Relaxed surfaces of ScAsO4 (P21/c)

Miller indices refer to the conventional cell with roughly a = 5.5 Å, b = 4.6 Å, c = 5.5 Å, beta = 111.5°. A slab's termination, or an adsorbate's site, needn't be the most stable one. Unless it was free, the lattice is the bulk crystal's, which may come from another functional.

A (11-1) slab (8 As, 32 O and 8 Sc atoms), relaxed in r2SCAN+rVV10:
48
Lattice="6.1765 0 0 -3.0029 6.3276 0 0 0 26.9465" pbc="T T F"
O 4.287 3.291 7.571
O 1.67 2.468 7.693
O 0.202 5.406 8.328
O 2.865 5.145 8.447
O -0.434 1.192 8.465
Sc -0.118 3.278 8.505
Sc 1.479 0.441 8.629
As 2.996 3.209 8.706
As 1.581 6.322 8.937
O 3.269 1.313 9.206
O 1.659 3.379 9.891
O 4.46 3.535 10.006
O 1.203 0.312 10.668
O 1.691 6.158 10.67
O -0.239 2.115 11.694
As -1.592 3.418 11.818
O -0.271 4.581 11.833
As -0.048 0.252 11.949
Sc 2.96 0.311 11.885
Sc 1.491 3.521 11.874
O 3.215 2.316 11.996
O 3.255 4.716 12.111
O 4.726 0.197 13.012
O 1.28 0.511 13.15
O -1.451 3.262 13.796
O 1.279 3.576 13.934
O -0.252 5.385 14.836
O 2.79 1.457 14.951
As -0.122 3.521 14.998
Sc 4.515 0.253 15.072
As 1.421 0.356 15.129
Sc 3.046 3.462 15.062
O 3.274 5.52 15.113
O 0.068 1.658 15.252
O -1.373 3.461 16.278
O 1.312 3.943 16.277
O 1.546 0.238 16.941
O 4.346 0.394 17.056
O 2.736 2.46 17.74
As 1.422 3.779 18.009
As 3.01 0.565 18.24
Sc 4.527 3.333 18.318
Sc -0.052 0.495 18.441
O 0.263 2.582 18.482
O 0.138 4.956 18.499
O 2.801 4.695 18.618
O 4.336 1.306 19.253
O 1.719 0.483 19.376

A (10-1) slab (6 As, 24 O and 6 Sc atoms), relaxed in r2SCAN+rVV10:
36
Lattice="4.5597 0 0 0 6.1765 0 0 0 27.5965" pbc="T T F"
O 4.408 2.506 7.071
O 3.583 5.226 7.126
As 4.255 3.921 7.956
Sc 4.412 0.697 8.124
O 0.97 4.882 8.645
O 1.146 1.707 9.214
O 3.401 3.435 9.354
O 3.147 0.348 9.675
Sc 2.199 4.699 10.299
As 2.111 1.461 10.599
O 1.59 2.989 11.336
O 1.236 0.14 11.386
O 3.749 4.918 11.799
O 3.485 1.482 11.89
As 4.45 0.07 12.723
Sc 4.473 3.19 12.657
O 0.887 4.873 13.545
O 0.659 1.435 13.559
O 2.939 3.411 14.038
O 3.167 6.149 14.051
Sc 2.194 1.656 14.94
As 2.171 4.776 14.874
O 1.205 3.364 15.706
O 1.469 6.105 15.798
O 3.516 4.705 16.211
O 3.87 1.857 16.26
As 4.391 3.385 16.998
Sc 4.479 0.147 17.298
O 0.867 4.497 17.921
O 1.121 1.411 18.243
O 3.426 3.139 18.383
O 3.249 6.141 18.951
Sc 2.132 4.148 19.473
As 1.975 0.925 19.641
O 2.128 2.34 20.526
O 1.303 5.796 20.47

A (010) slab (6 As, 24 O and 6 Sc atoms), relaxed in r2SCAN+rVV10:
36
Lattice="5.3165 0 0 -1.8279 5.0969 0 0 0 28.3861" pbc="T T F"
O -0.031 1.724 7.499
O 1.981 3.639 7.5
As 1.235 2.416 8.368
Sc 3.248 4.991 8.477
O 1.802 0.884 8.979
O 3.441 3.296 9.54
O 0.651 3.253 9.785
O 4.422 0.919 10.095
Sc 2.601 0.17 10.823
As -0.885 2.627 10.783
O -0.739 4.185 11.631
O 3.043 1.944 11.831
O 0.411 1.902 11.977
O 1.84 4.231 12.285
Sc 0.022 0.084 13.045
As 1.757 2.649 13.062
O 1.722 1.051 13.804
O 3.15 3.34 14.122
O 0.492 3.34 14.264
O 4.381 1.051 14.582
Sc 2.68 0.084 15.341
As -0.902 2.649 15.324
O -0.818 4.231 16.101
O 3.07 1.902 16.409
O 0.384 1.944 16.555
O 1.919 4.185 16.755
Sc -0.057 0.17 17.563
As 1.773 2.627 17.603
O 1.764 0.919 18.291
O 3.309 3.253 18.601
O 0.783 3.296 18.846
O 4.46 0.884 19.407
Sc 0.59 4.991 19.909
As 3.893 2.416 20.018
O 2.627 1.724 20.887
O -0.678 3.639 20.886

A (10-2) slab (8 As, 32 O and 8 Sc atoms), relaxed in r2SCAN+rVV10:
48
Lattice="4.5597 0 0 0 10.3282 0 0 0 25.3946" pbc="T T F"
O 4.188 6.053 7.069
O 0.965 8.738 7.336
As 0.177 7.395 7.907
Sc 4.452 4.58 8.642
O 1.262 1.287 8.714
O 3.66 2.807 8.674
Sc 2.178 9.949 8.736
O 1.211 6.438 8.928
O 3.423 8 8.853
O 3.803 0.28 9.782
As 0.08 1.913 9.842
O 3.212 5.517 9.893
O 0.916 3.526 10.118
O 1.553 8.642 10.208
As 2.38 7.06 10.256
O 1.092 1.008 11.331
O 3.398 2.397 11.314
Sc 2.369 4.249 11.341
O 3.607 7.601 11.444
Sc 0.052 9.516 11.368
O 1.382 6.181 11.477
O 3.903 5.1 12.526
O 3.083 10.234 12.49
As 2.361 1.517 12.558
As 0.081 6.674 12.836
O 1.624 3.092 12.869
O 0.804 8.286 12.905
O 3.662 2.01 13.918
O 1.328 0.59 13.951
Sc 2.332 9.004 14.027
Sc 0.089 3.942 14.054
O 1.119 5.794 14.081
O 3.372 7.183 14.063
As 0.1 1.131 15.139
O 3.833 9.877 15.187
O 3.196 4.666 15.277
O 0.932 2.675 15.502
As 2.36 6.278 15.553
O 1.523 7.911 15.612
O 1.143 0.191 16.542
O 3.491 1.753 16.466
O 1.38 5.384 16.721
O 3.542 6.904 16.68
Sc 4.458 8.571 16.659
Sc 2.172 3.611 16.753
As 2.457 0.796 17.488
O 3.245 9.781 18.058
O 1.908 2.138 18.326

A (11-1) slab (12 As, 48 O and 12 Sc atoms), relaxed in r2SCAN+rVV10 with the first 24 atoms held:
72
Lattice="6.1765 0 0 -3.0029 6.3276 0 0 0 33.2694" pbc="T T F"
O -1.452 3.314 13.773
O 1.264 3.596 13.919
O 2.765 1.497 14.944
O -0.221 5.405 14.888
As 1.416 0.366 15.054
Sc 4.504 0.366 15.054
As -0.085 3.53 15.054
Sc 3.003 3.53 15.054
O 0.05 1.654 15.22
O 3.24 5.562 15.164
O -1.435 3.463 16.189
O 1.281 3.745 16.335
O 1.551 0.272 16.934
O 4.267 0.554 17.08
O 2.782 2.363 18.05
O 2.765 4.783 18.105
Sc -0.171 0.488 18.215
As 2.917 0.488 18.215
Sc -1.672 3.652 18.215
As 1.416 3.652 18.215
O 0.067 2.52 18.326
O 0.05 4.94 18.381
O 1.568 0.421 19.351
O 4.284 0.703 19.497
O 4.248 3.13 7.619
O 1.665 2.31 7.771
O 0.174 5.302 8.308
O 2.835 5.027 8.434
O -0.486 1.07 8.476
Sc 1.453 0.341 8.639
Sc -0.162 3.155 8.569
As 2.969 3.141 8.769
As 1.549 6.192 8.962
O 3.242 1.153 9.394
O 1.615 3.313 9.913
O 4.407 3.492 10.033
O 1.133 0.29 10.663
O 1.704 5.985 10.689
Sc 2.96 0.388 11.689
O -0.253 2.113 11.693
O -0.306 4.613 11.784
As -1.595 3.42 11.896
Sc 1.493 3.67 11.881
As -0.055 0.263 11.988
O 3.171 2.352 12.032
O 3.266 4.741 12.177
O 4.686 0.215 12.998
O 1.307 0.502 13.147
O 1.526 3.516 20.123
O 4.322 3.802 20.271
O 2.74 5.604 21.092
O -0.339 1.665 21.238
As 2.887 3.754 21.282
Sc 1.339 0.347 21.389
As 4.427 0.598 21.373
O 0.135 5.732 21.486
O 3.085 1.905 21.577
Sc -0.128 3.629 21.58
O 1.699 3.727 22.607
O -1.874 4.36 22.581
O 4.602 0.526 23.236
O 1.217 0.704 23.356
O -0.41 2.864 23.876
As -1.719 4.153 24.307
As -0.137 0.876 24.501
Sc 1.379 3.676 24.631
Sc 2.994 0.862 24.7
O 3.319 2.947 24.794
O 3.171 5.318 24.836
O -0.344 5.043 24.962
O 1.167 1.707 25.498
O 4.761 0.887 25.651
